Crystal record: Sr4Al2InPbBi8 (Pmm2)

This crystal was derived from SrInBi2 (P4/mmm; itself a constructed crystal) by making a 2 + 2 superlattice of In and Al (110) planes, then replacing 50% of the In by Pb in an ordered pattern.

r2SCAN: meta-GGA DFT (our DFT code), gave the structure
PBEsol: plane-wave DFT (our DFT code), relaxed for itself
MACE-MPA-0: machine-learned potential, relaxed for itself
TM: meta-GGA DFT (VASP), at the r2SCAN geometry

Computing times, on virtual CPUs of a shared AMD EPYC server
Method | k-points | One run
r2SCAN (our DFT code) | 6×4×2 | 2.4 min on 2 CPUs
r2SCAN (VASP) | 6×4×2 | not given
PBEsol (our DFT code) | 6×4×2 | 2.5 min on 1 CPU
rSCAN (VASP) | 6×4×2 | not given
TM (VASP) | 6×4×2 | not given
HSE06 (our DFT code) | 6×4×2 | 3.2 min on 6 CPUs
MACE-MPA-0 | n/a | under 1 s on 1 CPU
One run is the wall time to compute the 16-atom cell from scratch, at fixed geometry with those k-points, plus any analysis of its bands, orbitals and charges, which differs between methods.

TM is Tao and Mo's meta-GGA, which comes from an expansion of the density matrix. The density of states is a broadened average over interpolated bands, and can be 20% or more from the value at the Fermi level itself.

The crystal is orthorhombic (Pmm2). Its primitive cell in POSCAR format:
Sr4Al2InPbBi8
1.0
4.7837 0 0
0 7.122 0
0 0 14.392
Sr Al Pb In Bi
4 2 1 1 8
Direct
0 0 0.0031
0 0 0.4961
0 0.5 0.2453
0 0.5 0.7536
0 0.5 0.0014
0 0 0.2485
0 0.5 0.498
0 0 0.7509
0.5 0.247 0.125
0.5 0.2495 0.6266
0.5 0.7592 0.3635
0.5 0.7396 0.8864
0.5 0.753 0.125
0.5 0.7505 0.6266
0.5 0.2408 0.3635
0.5 0.2604 0.8864

At 0 K, MACE-MPA-0 finds it unstable, with imaginary vibration at the zone centre (down to 73i cm⁻¹).

Property | r2SCAN | PBEsol | MACE-MPA-0 | TM
Formation energy (eV/atom) | −0.399 | −0.408 | −0.368 | n/a
Volume per atom (Å³) | 30.65 | 29.33 | 31.34 | n/a
Density of states within 0.4 eV of E_F (states/eV per atom) | 0.42 | 0.45 | n/a | 0.47

It has no band gap in r2SCAN. It has none in HSE06 either.